Relaxed surfaces of SrF2 (Pnma)

Miller indices refer to the conventional cell with roughly a = 6.3 Å, b = 3.8 Å, c = 7.4 Å. A slab's termination, or an adsorbate's site, needn't be the most stable one. Unless it was free, the lattice is the bulk crystal's, which may come from another functional.

A (011) slab (32 F and 16 Sr atoms), relaxed in r2SCAN:
48
Lattice="6.2821 0 0 0 8.3262 0 0 0 28.315" pbc="T T F"
F 2.636 0.169 7.984
F 0.505 4.332 7.984
F 5.294 1.936 8.464
F 4.129 6.099 8.464
Sr 1.421 2.109 8.772
Sr 1.72 6.272 8.772
Sr 4.88 4.077 9.512
Sr 4.543 8.24 9.512
F 2.469 4.125 9.691
F 0.672 8.288 9.691
F 3.132 1.551 10.612
F 0.009 5.714 10.612
F 0.22 2.653 11.032
F 2.921 6.816 11.032
F 5.306 0.097 11.854
F 4.117 4.26 11.854
Sr 1.483 0.334 12.04
Sr 1.658 4.497 12.04
Sr 4.689 2.173 12.915
Sr 4.734 6.336 12.915
F 2.241 2.405 13.099
F 0.9 6.568 13.099
F 6.152 3.982 13.918
F 3.271 8.145 13.918
F 0.13 0.916 14.397
F 3.011 5.079 14.397
F 4.041 2.492 15.216
F 5.382 6.656 15.216
Sr 1.593 2.725 15.4
Sr 1.548 6.888 15.4
Sr 4.624 0.401 16.275
Sr 4.799 4.564 16.275
F 2.165 0.638 16.461
F 0.976 4.801 16.461
F 6.062 2.245 17.283
F 3.361 6.408 17.283
F 3.15 3.347 17.703
F 6.273 7.51 17.703
F 3.813 0.773 18.624
F 5.61 4.936 18.624
Sr 1.402 0.821 18.803
Sr 1.739 4.984 18.803
Sr 4.861 2.789 19.543
Sr 4.562 6.952 19.543
F 0.988 2.962 19.851
F 2.153 7.125 19.851
F 5.777 0.566 20.331
F 3.646 4.729 20.331

A (111) slab (32 F and 16 Sr atoms), relaxed in r2SCAN with the first 18 atoms held:
48
Lattice="7.3306 0 0 1.9471 8.0953 0 0 0 27.4824" pbc="T T F"
Sr 5.488 2.623 11.912
Sr 6.481 6.666 11.923
F 3.319 0.785 12.092
F 4.012 6.015 12.423
Sr 0.849 0.134 12.592
Sr 1.842 4.177 12.603
F 8.587 6.455 13.212
F 6.703 4.253 13.421
F 3.948 3.376 13.635
F 1.436 2.13 13.848
F 6.011 1.253 14.062
F 6.074 7.146 14.27
Sr 3.541 1.328 14.88
Sr 4.534 5.371 14.89
F 3.319 7.586 15.059
F 2.065 4.72 15.391
Sr 7.226 2.882 15.57
Sr 8.18 6.935 15.56
F 8.225 6.06 7.863
F 0.667 1.675 8.241
F 2.636 3.739 8.488
Sr 7.62 3.999 8.889
Sr 6.353 0.033 8.973
F 5.191 2.111 9.326
F 5.888 7.412 9.539
Sr 2.76 1.53 9.62
Sr 3.708 5.459 9.739
F 3.133 7.752 10.129
F 5.889 4.703 10.49
F 1.327 5.512 10.587
F 3.414 3.45 10.996
F 0.666 2.552 11.052
F 6.094 0.336 11.349
F 6.62 5.169 16.133
F 4.718 2.954 16.431
F 1.969 2.055 16.486
F 6.004 8.088 16.896
F 6.825 0.803 16.992
F 4.198 5.849 17.353
Sr 1.676 0.047 17.743
Sr 2.623 3.975 17.863
F 8.773 6.189 17.943
F 7.523 3.395 18.156
Sr 6.361 5.473 18.51
Sr 5.094 1.507 18.593
F 2.748 1.767 18.994
F 4.716 3.831 19.242
F 6.436 7.541 19.619

A (001) slab (16 F and 8 Sr atoms), relaxed in r2SCAN:
24
Lattice="3.778 0 0 0 6.2821 0 0 0 29.0232" pbc="T T F"
F 0.945 3.316 7.781
F 2.834 0.811 8.323
Sr 2.834 4.682 8.276
F 0.945 5.428 9.551
Sr 0.945 1.586 9.668
F 2.834 3.271 10.216
F 2.834 0.081 11.439
Sr 0.945 4.686 11.867
F 0.945 2.198 12.061
F 2.834 3.996 13.218
Sr 2.834 1.544 13.466
F 0.945 6.097 13.925
F 0.945 2.956 15.098
Sr 2.834 4.685 15.557
F 2.834 0.855 15.805
F 0.945 5.339 16.962
Sr 0.945 1.545 17.156
F 2.834 3.222 17.584
F 2.834 0.13 18.807
Sr 0.945 4.727 19.355
F 0.945 2.286 19.472
Sr 2.834 1.541 20.747
F 2.834 3.952 20.7
F 0.945 0.175 21.242

A (100) slab (16 F and 8 Sr atoms), relaxed in r2SCAN:
24
Lattice="3.778 0 0 0 7.4197 0 0 0 27.6363" pbc="T T F"
F 2.834 6.089 8.066
F 2.834 3.107 8.308
Sr 0.945 4.671 8.939
Sr 2.834 0.867 9.224
F 0.945 7.001 9.834
F 0.945 2.46 10.425
F 2.834 4.983 10.854
F 2.834 0.558 11.623
Sr 2.834 2.906 12.234
Sr 0.945 6.557 12.261
F 0.945 4.229 12.935
F 0.945 1.257 13.66
F 2.834 6.162 13.976
F 2.834 3.19 14.701
Sr 2.834 0.863 15.376
Sr 0.945 4.514 15.403
F 0.945 6.861 16.013
F 0.945 2.436 16.783
F 2.834 4.96 17.212
F 2.834 0.419 17.802
Sr 0.945 6.553 18.413
Sr 2.834 2.749 18.697
F 0.945 4.312 19.329
F 0.945 1.331 19.57

A (102) slab (32 F and 16 Sr atoms), relaxed in r2SCAN:
48
Lattice="3.778 0 0 0 14.5914 0 0 0 28.1751" pbc="T T F"
F 2.834 9.719 7.87
F 0.945 4.114 8.365
F 0.945 12.647 8.359
F 0.945 1.139 8.788
Sr 0.945 10.357 9.034
Sr 2.834 2.778 9.24
Sr 2.834 13.785 9.381
Sr 0.945 6.24 9.528
F 2.834 7.705 9.864
F 2.834 4.973 10.253
F 2.834 11.509 10.467
F 2.834 1.121 10.981
F 0.945 13.635 10.962
F 0.945 3.212 11.413
F 0.945 9.46 11.368
F 0.945 6.458 11.918
Sr 2.834 8.237 12.341
Sr 0.945 0.905 12.503
Sr 0.945 11.778 12.487
Sr 2.834 4.436 12.639
F 2.834 13.512 13.152
F 2.834 10.485 13.298
F 2.834 2.199 13.779
F 2.834 6.471 14.027
F 0.945 4.347 14.148
F 0.945 8.62 14.396
F 0.945 0.334 14.877
F 0.945 11.898 15.023
Sr 0.945 6.383 15.536
Sr 2.834 9.914 15.672
Sr 2.834 13.632 15.688
Sr 0.945 2.581 15.834
F 2.834 4.36 16.257
F 2.834 1.359 16.807
F 2.834 7.606 16.762
F 0.945 9.698 17.194
F 2.834 11.775 17.213
F 0.945 13.901 17.708
F 0.945 5.846 17.922
F 0.945 3.114 18.311
Sr 2.834 4.579 18.647
Sr 0.945 11.625 18.794
Sr 0.945 8.041 18.936
Sr 2.834 0.461 19.141
F 2.834 9.679 19.387
F 2.834 6.705 19.81
F 2.834 12.763 19.816
F 0.945 1.099 20.305

A (111) slab (32 F and 16 Sr atoms), relaxed in r2SCAN:
48
Lattice="7.3306 0 0 1.9471 8.0953 0 0 0 27.057" pbc="T T F"
F 7.603 6.238 7.626
F 2.605 2.745 8.006
F 4.368 5.007 8.184
Sr 1.97 5.027 8.669
Sr 1.027 1.21 8.926
F 7.262 3.364 9.172
Sr 5.903 6.595 9.201
F 6.019 0.681 9.356
Sr 4.722 2.811 9.357
F 3.261 0.814 9.878
F 3.167 6.96 9.92
F 7.89 5.938 10.46
F 5.374 4.757 10.7
F 2.648 3.754 10.81
F 0.759 1.617 11.212
Sr 7.43 3.902 11.737
Sr 8.399 7.951 11.73
F 5.273 2.104 11.852
Sr 2.889 1.382 12.33
Sr 3.801 5.451 12.343
F 5.993 7.297 12.27
F 3.225 7.716 12.961
F 1.377 5.526 13.15
F 5.888 4.685 13.464
F 3.39 3.411 13.593
F 7.9 2.57 13.907
F 6.053 0.379 14.096
Sr 5.477 2.644 14.714
Sr 6.388 6.713 14.727
F 3.285 0.799 14.787
F 4.004 5.992 15.205
Sr 0.879 0.144 15.327
Sr 1.848 4.193 15.32
F 8.519 6.479 15.845
F 6.629 4.341 16.247
F 3.904 3.338 16.357
F 1.388 2.158 16.597
F 6.11 1.135 17.137
F 6.016 7.281 17.179
Sr 4.556 5.285 17.701
F 3.259 7.415 17.701
Sr 3.375 1.5 17.856
F 2.016 4.731 17.885
Sr 8.251 6.885 18.131
Sr 7.308 3.068 18.388
F 4.909 3.088 18.873
F 6.673 5.351 19.051
F 1.675 1.858 19.431

A (311) slab (48 F and 24 Sr atoms), relaxed in r2SCAN:
72
Lattice="8.3262 0 0 3.1833 11.8944 0 0 0 26.0557" pbc="T T F"
F 2.505 8.989 7.127
F 6.655 8.515 7.636
F 3.937 1.675 8.092
Sr 4.431 8.427 8.275
Sr 8.871 8.692 8.355
F 3.878 6.043 8.521
F 6.682 4.902 8.736
Sr 4.647 3.694 8.984
Sr 8.679 3.693 9.033
F 8.994 11.006 9.007
F 9.04 6.298 9.146
F 1.367 1.521 9.649
F 6.81 2.222 9.622
F 4.845 10.467 9.718
Sr 3.706 0.069 9.803
F 2.462 4.072 10
F 10.641 8.747 10.07
Sr 11.044 11.812 10.097
F 4.928 7.618 10.491
F 7.473 8.958 10.58
Sr 2.798 6.37 10.722
Sr 6.996 6.412 10.66
F 4.216 2.155 10.908
F 5.132 4.84 11.338
F 8.191 4.223 11.383
F 9.036 6.89 11.821
F 8.885 11.793 11.754
F 8.332 1.415 11.965
Sr 2.12 2.634 12.032
Sr 6.285 2.682 12.052
Sr 5.234 9.322 12.134
Sr 9.343 9.27 12.23
F 3.131 10.518 12.154
F 2.589 0.114 12.28
F 2.532 4.925 12.702
F 3.416 7.696 12.977
F 6.379 7.058 13.079
F 7.264 9.828 13.353
F 4.023 2.745 13.776
Sr 8.779 5.484 13.826
F 6.664 4.235 13.902
Sr 4.562 5.432 13.922
Sr 0.327 0.176 14.003
Sr 4.491 0.225 14.024
F 6.606 1.444 14.09
F 9.085 7.864 14.235
F 0.91 2.96 14.302
F 4.663 9.913 14.718
F 9.93 10.53 14.673
F 2.396 0.704 15.147
Sr 6.998 8.384 15.333
Sr 2.799 8.341 15.396
F 2.322 5.795 15.475
F 4.867 7.135 15.564
Sr 7.078 2.942 15.959
F 7.48 6.006 15.985
F 7.333 10.681 16.056
Sr 2.906 2.79 16.253
F 4.95 4.286 16.338
F 8.128 0.636 16.434
F 5.245 1.338 16.407
F 9.081 8.455 16.909
F 9.127 3.747 17.048
Sr 9.442 11.061 17.023
Sr 5.148 11.06 17.072
F 3.113 9.852 17.319
F 5.918 8.71 17.534
Sr 9.25 6.061 17.701
Sr 5.364 6.326 17.78
F 2.675 1.184 17.963
F 3.14 6.238 18.419
F 7.291 5.764 18.928

A (210) slab (40 F and 20 Sr atoms), relaxed in r2SCAN:
60
Lattice="7.4197 0 0 0 9.8264 0 0 0 26.2861" pbc="T T F"
Sr 0.944 3.733 7.909
Sr 2.766 8.646 7.909
F 1.304 1.253 7.957
F 2.406 6.166 7.957
F 4.278 0.584 8.229
F 3.235 3.408 8.157
F 6.852 5.498 8.229
F 0.475 8.321 8.157
F 6.353 2.821 8.903
F 4.776 7.734 8.903
Sr 6.569 0.319 8.968
Sr 4.56 5.232 8.968
Sr 2.953 1.741 9.995
Sr 0.756 6.654 9.995
F 1.262 4.111 10.265
F 2.448 9.024 10.265
F 0.597 1.314 10.669
F 3.113 6.227 10.669
F 4.249 3.62 10.798
F 6.88 8.534 10.798
F 4.991 0.832 11.14
F 6.139 5.745 11.14
Sr 6.575 3.163 11.367
Sr 4.554 8.076 11.367
Sr 2.853 4.634 12.518
Sr 0.857 9.547 12.518
F 2.485 2.088 12.664
F 1.225 7.001 12.664
F 0.526 4.222 13.054
F 3.184 9.136 13.054
F 6.894 1.588 13.232
F 4.236 6.501 13.232
F 4.935 3.722 13.622
F 6.195 8.636 13.622
Sr 4.566 1.176 13.768
Sr 6.563 6.089 13.768
Sr 0.845 2.647 14.919
Sr 2.865 7.56 14.919
F 1.281 0.065 15.146
F 2.429 4.978 15.146
F 3.17 2.19 15.488
F 0.54 7.103 15.488
F 6.823 4.496 15.617
F 4.307 9.41 15.617
F 6.158 1.699 16.022
F 4.972 6.612 16.022
Sr 4.466 4.069 16.291
Sr 6.663 8.982 16.291
Sr 2.86 0.579 17.318
Sr 0.85 5.492 17.318
F 1.066 2.989 17.383
F 2.643 7.902 17.383
F 0.568 0.313 18.058
F 4.185 2.403 18.129
F 3.142 5.226 18.058
F 6.944 7.316 18.129
F 6.116 4.558 18.329
F 5.013 9.471 18.329
Sr 6.476 2.077 18.377
Sr 4.654 6.99 18.377
